Relaxed structures from a DFT study of CF2 adsorbed on bare rutile TiO2(110)

They can include metastable forms and reference structures, such as a clean host or a free molecule. Learned potentials proposed many of the starting structures, and made any amorphous part.

A slab (CF2H12O78Ti36), relaxed in r2SCAN+rVV10 with the first 54 atoms held:
129
Lattice="10.9719 0 0 3.3121 10.4601 0 0 0 27" pbc="T T F"
H 0.693 0.504 5
H 3.074 2.247 5
H 5.455 3.991 5
H 7.835 5.734 5
H 10.216 7.477 5
H 12.597 9.221 5
H 6.201 1.511 5.433
O 2.484 1.582 5.391
O 4.865 3.325 5.391
H 8.581 3.255 5.433
H 10.962 4.998 5.433
O 7.245 5.068 5.391
H 2.371 6.741 5.433
O 9.626 6.812 5.391
H 4.751 8.485 5.433
O 12.007 8.555 5.391
H 7.132 10.228 5.433
O 3.415 10.299 5.391
O 6.676 0.872 6.001
O 9.057 2.615 6.001
O 11.438 4.358 6.001
O 2.846 6.102 6.001
O 5.227 7.845 6.001
O 7.608 9.588 6.001
Ti 0 0 7.27
Ti 5.486 0 7.27
O 9.032 0.152 7.27
O 4.321 1.591 7.27
Ti 2.381 1.743 7.27
Ti 7.867 1.743 7.27
O 11.413 1.895 7.27
O 6.701 3.335 7.27
Ti 4.761 3.487 7.27
Ti 10.247 3.487 7.27
O 2.821 3.639 7.27
O 9.082 5.078 7.27
Ti 1.656 5.23 7.27
Ti 7.142 5.23 7.27
O 5.202 5.382 7.27
O 11.463 6.821 7.27
Ti 4.037 6.973 7.27
Ti 9.523 6.973 7.27
O 7.583 7.125 7.27
O 2.871 8.565 7.27
Ti 6.417 8.717 7.27
Ti 11.903 8.717 7.27
O 9.963 8.869 7.27
O 5.252 10.308 7.27
O 6.676 0.872 8.538
O 9.057 2.615 8.538
O 11.438 4.358 8.538
O 2.846 6.102 8.538
O 5.227 7.845 8.538
O 7.608 9.588 8.538
O 2.4 1.726 9.319
O 4.771 3.469 9.301
O 7.173 5.226 9.302
O 9.544 6.963 9.31
O 11.934 8.71 9.316
O 3.336 10.443 9.328
Ti 5.97 4.346 10.442
O 8.644 0.702 10.548
Ti 1.219 0.865 10.496
O 11.023 2.446 10.545
Ti 3.58 2.605 10.48
Ti 9.066 2.594 10.517
O 7.139 2.774 10.55
Ti 2.862 6.098 10.547
Ti 8.346 6.107 10.471
Ti 10.731 7.846 10.465
Ti 13.114 9.59 10.484
O 4.745 1.026 10.578
O 2.425 4.186 10.568
O 9.502 4.51 10.563
O 4.797 5.924 10.551
O 11.884 6.251 10.559
O 7.188 7.673 10.565
O 3.286 7.992 10.582
O 9.571 9.417 10.564
O 5.667 9.734 10.58
Ti 6.682 0.859 10.686
Ti 11.445 4.35 10.65
Ti 5.241 7.834 10.689
Ti 7.617 9.582 10.665
O 4.815 3.479 11.82
O 7.153 5.234 11.848
O 10.975 0.02 11.905
O 2.393 1.717 11.879
O 9.544 6.97 11.857
O 11.915 8.701 11.874
O 9.093 2.573 12.51
O 2.842 6.097 12.548
O 6.707 0.847 12.555
O 11.419 4.339 12.576
O 5.235 7.822 12.565
O 7.62 9.582 12.557
Ti 4.815 3.513 13.602
Ti 7.129 5.248 13.633
Ti 9.553 6.982 13.644
Ti 2.581 1.679 13.684
Ti 10.028 3.526 13.744
Ti 11.914 8.679 13.659
Ti 3.309 10.349 13.691
O 2.9 3.619 13.784
Ti 1.816 5.263 13.819
O 6.712 3.379 13.934
O 9.075 0.082 14.015
O 4.384 1.636 13.957
Ti 7.848 1.695 14.03
O 9.074 5.125 13.991
O 5.251 5.356 13.975
O 11.445 6.779 14
Ti 4.105 6.974 14.047
O 7.634 7.091 13.992
O 2.875 8.57 13.984
Ti 6.459 8.71 14.014
O 10.016 8.809 14.009
O 5.215 10.368 13.975
Ti 8.845 10.401 14.022
O 11.439 1.925 14.27
O 9.029 2.665 15.007
O 6.681 0.852 15.113
O 2.858 6.048 15.057
O 5.249 7.858 15.111
O 7.61 9.608 15.094
O 11.564 3.901 15.264
C 11.712 2.627 15.451
F 2.13 2.231 15.748
F 11.081 2.111 16.501

A slab (CF2H12O78Ti36), relaxed in r2SCAN+rVV10 with the first 54 atoms held:
129
Lattice="10.9719 0 0 3.3121 10.4601 0 0 0 27" pbc="T T F"
H 0.693 0.504 5
H 3.074 2.247 5
H 5.455 3.991 5
H 7.835 5.734 5
H 10.216 7.477 5
H 12.597 9.221 5
H 6.201 1.511 5.433
O 2.484 1.582 5.391
O 4.865 3.325 5.391
H 8.581 3.255 5.433
H 10.962 4.998 5.433
O 7.245 5.068 5.391
H 2.371 6.741 5.433
O 9.626 6.812 5.391
H 4.751 8.485 5.433
O 12.007 8.555 5.391
H 7.132 10.228 5.433
O 3.415 10.299 5.391
O 6.676 0.872 6.001
O 9.057 2.615 6.001
O 11.438 4.358 6.001
O 2.846 6.102 6.001
O 5.227 7.845 6.001
O 7.608 9.588 6.001
Ti 0 0 7.27
Ti 5.486 0 7.27
O 9.032 0.152 7.27
O 4.321 1.591 7.27
Ti 2.381 1.743 7.27
Ti 7.867 1.743 7.27
O 11.413 1.895 7.27
O 6.701 3.335 7.27
Ti 4.761 3.487 7.27
Ti 10.247 3.487 7.27
O 2.821 3.639 7.27
O 9.082 5.078 7.27
Ti 1.656 5.23 7.27
Ti 7.142 5.23 7.27
O 5.202 5.382 7.27
O 11.463 6.821 7.27
Ti 4.037 6.973 7.27
Ti 9.523 6.973 7.27
O 7.583 7.125 7.27
O 2.871 8.565 7.27
Ti 6.417 8.717 7.27
Ti 11.903 8.717 7.27
O 9.963 8.869 7.27
O 5.252 10.308 7.27
O 6.676 0.872 8.538
O 9.057 2.615 8.538
O 11.438 4.358 8.538
O 2.846 6.102 8.538
O 5.227 7.845 8.538
O 7.608 9.588 8.538
O 2.401 1.732 9.316
O 4.783 3.47 9.316
O 7.164 5.214 9.315
O 9.545 6.958 9.316
O 11.921 8.705 9.316
O 3.331 10.448 9.315
Ti 1.213 0.859 10.471
Ti 6.678 0.855 10.494
Ti 3.588 2.608 10.48
O 2.422 4.183 10.547
Ti 5.963 4.356 10.471
Ti 11.46 4.357 10.494
Ti 8.346 6.101 10.471
Ti 10.73 7.837 10.479
O 9.575 9.42 10.547
Ti 13.114 9.574 10.471
O 8.637 0.703 10.565
O 4.749 1.027 10.562
O 11.015 2.445 10.565
O 7.128 2.764 10.579
O 9.506 4.506 10.579
O 4.807 5.926 10.567
O 11.881 6.249 10.561
O 7.192 7.673 10.567
O 3.291 7.996 10.58
O 5.676 9.743 10.581
Ti 9.07 2.605 10.653
Ti 2.864 6.095 10.69
Ti 5.24 7.836 10.655
Ti 7.617 9.576 10.69
O 2.392 1.741 11.87
O 4.777 3.476 11.87
O 7.159 5.219 11.859
O 9.539 6.965 11.869
O 11.915 8.712 11.869
O 3.323 10.458 11.859
O 6.654 0.824 12.52
O 11.499 4.372 12.52
O 9.076 2.599 12.634
O 2.864 6.085 12.575
O 5.246 7.829 12.565
O 7.628 9.573 12.575
Ti 0.007 0.001 13.64
Ti 7.17 5.204 13.641
Ti 7.712 1.601 13.721
Ti 2.399 1.733 13.657
Ti 4.776 3.474 13.657
Ti 10.436 3.603 13.721
Ti 9.539 6.967 13.656
Ti 11.92 8.7 13.656
O 9.063 0.141 13.991
O 4.297 1.608 13.992
O 11.42 1.87 13.994
O 6.728 3.333 13.983
O 2.88 3.596 14
O 9.087 5.063 13.98
O 5.264 5.316 14.002
O 11.463 6.855 13.992
Ti 4.078 6.977 14.012
O 7.636 7.054 14.002
O 2.853 8.609 13.995
Ti 6.411 8.687 14.012
O 9.998 8.809 14
O 5.225 10.347 13.995
Ti 1.739 5.266 14.061
Ti 8.749 10.399 14.06
O 6.701 0.869 15.042
O 11.445 4.338 15.042
O 2.893 6.112 15.135
O 5.243 7.833 15.109
O 7.593 9.555 15.135
O 9.073 2.6 15.449
C 9.119 2.538 16.638
F 8.406 1.742 17.36
F 9.889 3.26 17.38

A slab (CF2H12O78Ti36), relaxed in r2SCAN+rVV10 with the first 54 atoms held:
129
Lattice="10.9719 0 0 3.3121 10.4601 0 0 0 27" pbc="T T F"
H 0.693 0.504 5
H 3.074 2.247 5
H 5.455 3.991 5
H 7.835 5.734 5
H 10.216 7.477 5
H 12.597 9.221 5
H 6.201 1.511 5.433
O 2.484 1.582 5.391
O 4.865 3.325 5.391
H 8.581 3.255 5.433
H 10.962 4.998 5.433
O 7.245 5.068 5.391
H 2.371 6.741 5.433
O 9.626 6.812 5.391
H 4.751 8.485 5.433
O 12.007 8.555 5.391
H 7.132 10.228 5.433
O 3.415 10.299 5.391
O 6.676 0.872 6.001
O 9.057 2.615 6.001
O 11.438 4.358 6.001
O 2.846 6.102 6.001
O 5.227 7.845 6.001
O 7.608 9.588 6.001
Ti 0 0 7.27
Ti 5.486 0 7.27
O 9.032 0.152 7.27
O 4.321 1.591 7.27
Ti 2.381 1.743 7.27
Ti 7.867 1.743 7.27
O 11.413 1.895 7.27
O 6.701 3.335 7.27
Ti 4.761 3.487 7.27
Ti 10.247 3.487 7.27
O 2.821 3.639 7.27
O 9.082 5.078 7.27
Ti 1.656 5.23 7.27
Ti 7.142 5.23 7.27
O 5.202 5.382 7.27
O 11.463 6.821 7.27
Ti 4.037 6.973 7.27
Ti 9.523 6.973 7.27
O 7.583 7.125 7.27
O 2.871 8.565 7.27
Ti 6.417 8.717 7.27
Ti 11.903 8.717 7.27
O 9.963 8.869 7.27
O 5.252 10.308 7.27
O 6.676 0.872 8.538
O 9.057 2.615 8.538
O 11.438 4.358 8.538
O 2.846 6.102 8.538
O 5.227 7.845 8.538
O 7.608 9.588 8.538
O 0.017 0.017 9.3
O 2.397 1.738 9.312
O 4.756 3.487 9.3
O 7.154 5.237 9.298
O 9.529 6.981 9.308
O 11.908 8.718 9.298
Ti 5.944 4.328 10.43
Ti 13.141 9.601 10.429
Ti 1.244 0.904 10.547
Ti 3.539 2.588 10.547
O 7.122 2.775 10.52
O 9.489 4.525 10.527
Ti 8.338 6.098 10.472
O 11.877 6.274 10.527
Ti 10.733 7.849 10.472
O 3.288 8.002 10.52
O 8.637 0.706 10.566
O 4.737 1.03 10.559
O 10.999 2.449 10.564
Ti 9.064 2.607 10.599
O 2.429 4.208 10.564
O 4.803 5.934 10.566
Ti 2.864 6.102 10.598
O 7.183 7.678 10.572
O 9.567 9.424 10.572
O 5.672 9.749 10.558
Ti 6.678 0.87 10.685
Ti 11.436 4.37 10.683
Ti 5.239 7.849 10.686
Ti 7.614 9.592 10.69
O 2.367 1.775 11.843
O 4.84 3.446 11.82
O 7.167 5.221 11.843
O 9.537 6.967 11.848
O 11.917 8.7 11.843
O 3.341 10.382 11.819
O 6.661 0.902 12.542
O 9.02 2.66 12.509
O 11.394 4.429 12.512
O 2.825 6.159 12.508
O 5.214 7.877 12.542
O 7.598 9.612 12.551
Ti 4.787 3.471 13.619
Ti 7.15 5.233 13.636
Ti 9.522 6.987 13.647
Ti 11.91 8.719 13.636
Ti 3.332 10.439 13.619
O 11.315 1.826 13.693
O 2.929 3.72 13.694
O 9.051 0.103 13.927
Ti 2.315 1.846 13.88
Ti 10.141 3.426 13.856
Ti 1.757 5.322 13.856
O 5.255 5.358 13.927
Ti 5.462 0.018 14.027
Ti 7.838 1.719 14.011
O 6.709 3.39 13.982
O 9.099 5.122 14.004
O 11.428 6.827 14.004
Ti 4.081 7.002 14.011
O 7.619 7.093 13.959
O 2.828 8.582 13.982
Ti 6.42 8.754 14.027
O 9.995 8.833 13.959
O 4.269 1.668 14.051
O 5.206 10.389 14.051
O 9.082 2.605 15.036
O 2.86 6.083 15.036
O 6.676 0.868 15.091
O 11.711 3.996 15.078
O 5.243 7.853 15.091
O 7.616 9.59 15.099
C 1.502 2.954 15.607
F 0.709 2.201 16.421
F 2.459 3.483 16.422

A slab (CF2H12O78Ti36), relaxed in r2SCAN+rVV10 with the first 54 atoms held:
129
Lattice="10.9719 0 0 3.3121 10.4601 0 0 0 27" pbc="T T F"
H 0.693 0.504 5
H 3.074 2.247 5
H 5.455 3.991 5
H 7.835 5.734 5
H 10.216 7.477 5
H 12.597 9.221 5
H 6.201 1.511 5.433
O 2.484 1.582 5.391
O 4.865 3.325 5.391
H 8.581 3.255 5.433
H 10.962 4.998 5.433
O 7.245 5.068 5.391
H 2.371 6.741 5.433
O 9.626 6.812 5.391
H 4.751 8.485 5.433
O 12.007 8.555 5.391
H 7.132 10.228 5.433
O 3.415 10.299 5.391
O 6.676 0.872 6.001
O 9.057 2.615 6.001
O 11.438 4.358 6.001
O 2.846 6.102 6.001
O 5.227 7.845 6.001
O 7.608 9.588 6.001
Ti 0 0 7.27
Ti 5.486 0 7.27
O 9.032 0.152 7.27
O 4.321 1.591 7.27
Ti 2.381 1.743 7.27
Ti 7.867 1.743 7.27
O 11.413 1.895 7.27
O 6.701 3.335 7.27
Ti 4.761 3.487 7.27
Ti 10.247 3.487 7.27
O 2.821 3.639 7.27
O 9.082 5.078 7.27
Ti 1.656 5.23 7.27
Ti 7.142 5.23 7.27
O 5.202 5.382 7.27
O 11.463 6.821 7.27
Ti 4.037 6.973 7.27
Ti 9.523 6.973 7.27
O 7.583 7.125 7.27
O 2.871 8.565 7.27
Ti 6.417 8.717 7.27
Ti 11.903 8.717 7.27
O 9.963 8.869 7.27
O 5.252 10.308 7.27
O 6.676 0.872 8.538
O 9.057 2.615 8.538
O 11.438 4.358 8.538
O 2.846 6.102 8.538
O 5.227 7.845 8.538
O 7.608 9.588 8.538
O 2.401 1.732 9.316
O 4.779 3.475 9.315
O 7.166 5.215 9.316
O 9.545 6.957 9.316
O 11.927 8.702 9.317
O 3.33 10.447 9.316
O 8.643 0.704 10.545
Ti 1.212 0.857 10.47
Ti 3.595 2.601 10.473
Ti 9.057 2.597 10.484
Ti 5.969 4.351 10.476
O 4.802 5.926 10.546
Ti 2.871 6.101 10.496
Ti 8.345 6.101 10.475
Ti 10.727 7.844 10.472
Ti 13.111 9.581 10.481
O 4.746 1.026 10.583
O 11.018 2.446 10.564
O 7.13 2.77 10.558
O 2.424 4.188 10.566
Ti 11.453 4.349 10.64
O 9.509 4.507 10.583
O 11.886 6.248 10.579
O 7.188 7.67 10.568
O 3.29 7.992 10.565
O 9.574 9.417 10.568
O 5.672 9.739 10.582
Ti 6.687 0.859 10.696
Ti 5.245 7.838 10.693
Ti 7.622 9.579 10.657
O 0.011 -0.001 11.871
O 2.392 1.738 11.86
O 4.779 3.482 11.868
O 7.151 5.223 11.867
O 9.54 6.967 11.861
O 11.921 8.71 11.87
O 9.025 2.557 12.512
O 2.906 6.112 12.524
O 6.702 0.859 12.58
O 11.461 4.34 12.634
O 5.246 7.826 12.576
O 7.628 9.573 12.567
Ti 2.392 1.745 13.641
Ti 9.557 6.941 13.645
Ti 10.086 3.356 13.682
Ti 4.787 3.471 13.656
Ti 7.152 5.224 13.655
Ti 1.848 5.338 13.727
Ti 11.923 8.706 13.658
Ti 3.329 10.449 13.658
O 9.069 0.092 14.005
O 4.298 1.629 13.997
O 11.447 1.894 13.996
O 6.686 3.354 13.995
O 2.839 3.613 13.98
O 9.103 5.071 13.951
O 5.258 5.337 13.999
O 11.471 6.804 13.971
O 7.648 7.059 14.006
O 2.875 8.6 13.991
Ti 6.46 8.721 14.015
O 10.02 8.797 14.002
O 5.234 10.354 13.998
Ti 8.797 10.427 14.016
Ti 7.824 1.685 14.071
Ti 4.118 7.008 14.064
O 9.108 2.617 15.036
O 2.853 6.078 15.047
O 6.667 0.839 15.14
O 5.274 7.854 15.135
O 7.626 9.577 15.11
O 11.44 4.383 15.529
C 11.593 3.708 16.497
F 1.62 2.905 16.699
F 10.793 3.683 17.508

A slab (CF2H12O78Ti36, net moment 2 μB), relaxed in r2SCAN+rVV10 with the first 54 atoms held:
129
Lattice="10.9719 0 0 3.3121 10.4601 0 0 0 27" pbc="T T F"
H 0.693 0.504 5
H 3.074 2.247 5
H 5.455 3.991 5
H 7.835 5.734 5
H 10.216 7.477 5
H 12.597 9.221 5
H 6.201 1.511 5.433
O 2.484 1.582 5.391
O 4.865 3.325 5.391
H 8.581 3.255 5.433
H 10.962 4.998 5.433
O 7.245 5.068 5.391
H 2.371 6.741 5.433
O 9.626 6.812 5.391
H 4.751 8.485 5.433
O 12.007 8.555 5.391
H 7.132 10.228 5.433
O 3.415 10.299 5.391
O 6.676 0.872 6.001
O 9.057 2.615 6.001
O 11.438 4.358 6.001
O 2.846 6.102 6.001
O 5.227 7.845 6.001
O 7.608 9.588 6.001
Ti 0 0 7.27
Ti 5.486 0 7.27
O 9.032 0.152 7.27
O 4.321 1.591 7.27
Ti 2.381 1.743 7.27
Ti 7.867 1.743 7.27
O 11.413 1.895 7.27
O 6.701 3.335 7.27
Ti 4.761 3.487 7.27
Ti 10.247 3.487 7.27
O 2.821 3.639 7.27
O 9.082 5.078 7.27
Ti 1.656 5.23 7.27
Ti 7.142 5.23 7.27
O 5.202 5.382 7.27
O 11.463 6.821 7.27
Ti 4.037 6.973 7.27
Ti 9.523 6.973 7.27
O 7.583 7.125 7.27
O 2.871 8.565 7.27
Ti 6.417 8.717 7.27
Ti 11.903 8.717 7.27
O 9.963 8.869 7.27
O 5.252 10.308 7.27
O 6.676 0.872 8.538
O 9.057 2.615 8.538
O 11.438 4.358 8.538
O 2.846 6.102 8.538
O 5.227 7.845 8.538
O 7.608 9.588 8.538
O 2.394 1.726 9.319
O 4.771 3.472 9.301
O 7.172 5.229 9.302
O 9.546 6.969 9.31
O 11.93 8.711 9.314
O 3.336 10.445 9.324
Ti 5.97 4.349 10.44
O 8.641 0.704 10.543
Ti 1.209 0.851 10.507
O 11.019 2.444 10.538
Ti 3.575 2.596 10.47
Ti 9.068 2.596 10.513
Ti 8.357 6.109 10.466
Ti 10.74 7.855 10.474
Ti 13.116 9.59 10.49
O 4.743 1.028 10.575
O 7.136 2.776 10.552
O 2.426 4.186 10.565
O 9.499 4.51 10.559
O 4.798 5.923 10.55
Ti 2.858 6.1 10.555
O 11.883 6.25 10.558
O 7.188 7.672 10.564
O 3.288 7.992 10.572
O 9.573 9.418 10.561
O 5.668 9.736 10.58
Ti 6.684 0.863 10.686
Ti 11.45 4.346 10.656
Ti 5.242 7.833 10.688
Ti 7.62 9.579 10.667
O 4.814 3.479 11.815
O 7.152 5.239 11.843
O 9.544 6.97 11.849
O 10.971 0.015 11.888
O 2.392 1.721 11.871
O 11.924 8.703 11.86
O 6.705 0.847 12.55
O 9.09 2.574 12.505
O 2.835 6.103 12.542
O 7.623 9.581 12.546
O 11.419 4.33 12.56
O 5.225 7.826 12.559
Ti 4.805 3.516 13.595
Ti 7.128 5.264 13.627
Ti 9.572 6.988 13.643
Ti 2.58 1.657 13.679
Ti 10.026 3.525 13.742
Ti 11.951 8.701 13.667
Ti 14.246 10.348 13.703
O 2.903 3.619 13.776
Ti 1.81 5.268 13.832
O 4.382 1.641 13.948
O 6.703 3.39 13.928
O 9.051 0.105 14.045
Ti 7.843 1.702 14.032
O 9.065 5.122 13.977
O 5.251 5.354 13.958
O 11.427 6.748 14.005
Ti 4.096 6.987 14.047
O 7.633 7.088 13.982
Ti 6.451 8.722 14.014
O 10.002 8.799 14.012
O 5.229 10.373 13.966
Ti 8.857 10.388 14.02
O 2.877 8.55 14.055
O 11.45 1.938 14.27
O 9.026 2.677 15.006
O 6.666 0.864 15.111
O 2.87 6.028 15.058
O 5.263 7.847 15.108
O 7.609 9.608 15.089
O 11.572 3.919 15.251
C 11.725 2.643 15.444
F 2.139 2.252 15.744
F 11.091 2.137 16.499

A slab (CF2H12O78Ti36, net moment 1 μB), relaxed in r2SCAN+rVV10 with the first 54 atoms held:
129
Lattice="10.9719 0 0 3.3121 10.4601 0 0 0 27" pbc="T T F"
H 0.693 0.504 5
H 3.074 2.247 5
H 5.455 3.991 5
H 7.835 5.734 5
H 10.216 7.477 5
H 12.597 9.221 5
H 6.201 1.511 5.433
O 2.484 1.582 5.391
O 4.865 3.325 5.391
H 8.581 3.255 5.433
H 10.962 4.998 5.433
O 7.245 5.068 5.391
H 2.371 6.741 5.433
O 9.626 6.812 5.391
H 4.751 8.485 5.433
O 12.007 8.555 5.391
H 7.132 10.228 5.433
O 3.415 10.299 5.391
O 6.676 0.872 6.001
O 9.057 2.615 6.001
O 11.438 4.358 6.001
O 2.846 6.102 6.001
O 5.227 7.845 6.001
O 7.608 9.588 6.001
Ti 0 0 7.27
Ti 5.486 0 7.27
O 9.032 0.152 7.27
O 4.321 1.591 7.27
Ti 2.381 1.743 7.27
Ti 7.867 1.743 7.27
O 11.413 1.895 7.27
O 6.701 3.335 7.27
Ti 4.761 3.487 7.27
Ti 10.247 3.487 7.27
O 2.821 3.639 7.27
O 9.082 5.078 7.27
Ti 1.656 5.23 7.27
Ti 7.142 5.23 7.27
O 5.202 5.382 7.27
O 11.463 6.821 7.27
Ti 4.037 6.973 7.27
Ti 9.523 6.973 7.27
O 7.583 7.125 7.27
O 2.871 8.565 7.27
Ti 6.417 8.717 7.27
Ti 11.903 8.717 7.27
O 9.963 8.869 7.27
O 5.252 10.308 7.27
O 6.676 0.872 8.538
O 9.057 2.615 8.538
O 11.438 4.358 8.538
O 2.846 6.102 8.538
O 5.227 7.845 8.538
O 7.608 9.588 8.538
O 2.398 1.735 9.314
O 4.781 3.473 9.314
O 7.162 5.217 9.313
O 9.544 6.96 9.314
O 11.919 8.708 9.314
O 3.329 10.452 9.313
Ti 1.215 0.856 10.472
Ti 6.681 0.858 10.493
Ti 3.588 2.608 10.48
O 2.423 4.181 10.548
Ti 5.962 4.359 10.472
Ti 11.458 4.355 10.493
Ti 8.344 6.103 10.472
Ti 10.73 7.837 10.48
O 9.575 9.419 10.549
Ti 13.116 9.571 10.472
O 8.637 0.702 10.565
O 4.746 1.031 10.561
O 11.017 2.445 10.565
O 7.124 2.768 10.577
O 9.504 4.511 10.577
O 4.808 5.925 10.567
O 11.877 6.254 10.56
O 7.194 7.671 10.566
O 3.287 8.002 10.578
O 5.673 9.748 10.578
Ti 9.07 2.606 10.663
Ti 2.861 6.093 10.694
Ti 5.24 7.836 10.66
Ti 7.62 9.579 10.694
O 0.009 0 11.854
O 2.392 1.742 11.864
O 4.775 3.478 11.864
O 7.159 5.22 11.854
O 9.539 6.966 11.863
O 11.913 8.714 11.864
O 6.654 0.829 12.518
O 11.494 4.374 12.518
O 9.075 2.602 12.624
O 2.862 6.087 12.572
O 5.244 7.832 12.56
O 7.626 9.576 12.572
Ti 0.006 0.003 13.64
Ti 7.167 5.207 13.64
Ti 7.709 1.606 13.726
Ti 2.4 1.736 13.655
Ti 4.772 3.475 13.655
Ti 10.436 3.603 13.726
Ti 9.542 6.968 13.655
Ti 11.915 8.704 13.655
O 9.062 0.149 13.99
O 4.298 1.607 13.992
O 11.417 1.874 13.99
O 6.729 3.335 13.983
O 2.876 3.602 13.999
O 9.084 5.06 13.983
O 5.263 5.322 13.999
O 11.465 6.855 13.992
Ti 4.076 6.98 14.014
O 7.632 7.057 13.999
O 2.854 8.612 13.993
Ti 6.41 8.689 14.014
O 9.993 8.814 13.998
O 5.223 10.347 13.993
Ti 1.737 5.268 14.061
Ti 8.748 10.402 14.061
O 6.7 0.869 15.044
O 11.443 4.342 15.044
O 2.892 6.115 15.135
O 5.242 7.836 15.109
O 7.592 9.556 15.135
O 9.072 2.605 15.448
C 9.091 2.579 16.639
F 8.254 1.927 17.372
F 9.952 3.2 17.372
